Relaxed structures: F-43m SiC(110) on F-43m BN(110)

2 cells of SiC(110) on 3 of BN(110), with [001] along [1-1-2]; the film is strained by +1.7% and +1.7% in the plane and −0.4% along its normal. The learned potential PET-MAD placed the film on the substrate, for up to three pairs of terminations. DFT then relaxed up to 6 Å on each side of the interface, with the rest of the substrate held and the rest of the film rigid, and the same atoms of each slab alone.

The strained slab of F-43m SiC(110) alone (24 C and 24 Si atoms), relaxed in r2SCAN+rVV10:
48
Lattice="2.5531 3.6106 0 -5.1061 3.6106 0 0 0 30.24" pbc="T T F"
C -0.448 2.388 6.731
C -3.001 4.194 6.73
Si 1.31 2.166 6.94
Si -1.243 3.972 6.94
Si -1.121 1.436 8.168
Si -3.675 3.241 8.168
C 2.091 3.271 8.202
C -0.462 5.076 8.202
C -0.487 2.333 9.756
Si 1.424 2.327 9.767
C -3.04 4.138 9.755
Si -1.129 4.133 9.768
Si -1.121 1.435 11.284
Si -3.674 3.241 11.284
C 2.074 3.246 11.287
C -0.479 5.051 11.288
C -0.481 2.34 12.821
Si 1.429 2.334 12.821
C -3.034 4.145 12.821
Si -1.124 4.139 12.821
Si -1.124 1.432 14.354
Si -3.677 3.237 14.354
C 2.072 3.243 14.353
C -0.481 5.048 14.353
C -0.481 2.34 15.886
Si 1.429 2.334 15.886
C -3.034 4.145 15.886
Si -1.124 4.139 15.886
Si -1.124 1.432 17.418
Si -3.677 3.237 17.418
C 2.072 3.243 17.418
C -0.481 5.048 17.418
C -0.48 2.345 18.947
Si 1.429 2.337 18.949
Si -1.124 4.143 18.949
C -3.033 4.15 18.947
Si -1.127 1.43 20.457
Si -3.68 3.236 20.457
C 2.068 3.241 20.482
C -0.485 5.046 20.482
C -0.463 2.366 22.029
C -3.016 4.171 22.029
Si 1.429 2.335 22.059
Si -1.124 4.14 22.059
Si -1.255 1.247 23.274
Si -3.808 3.053 23.274
C 2.108 3.292 23.495
C -0.445 5.098 23.495
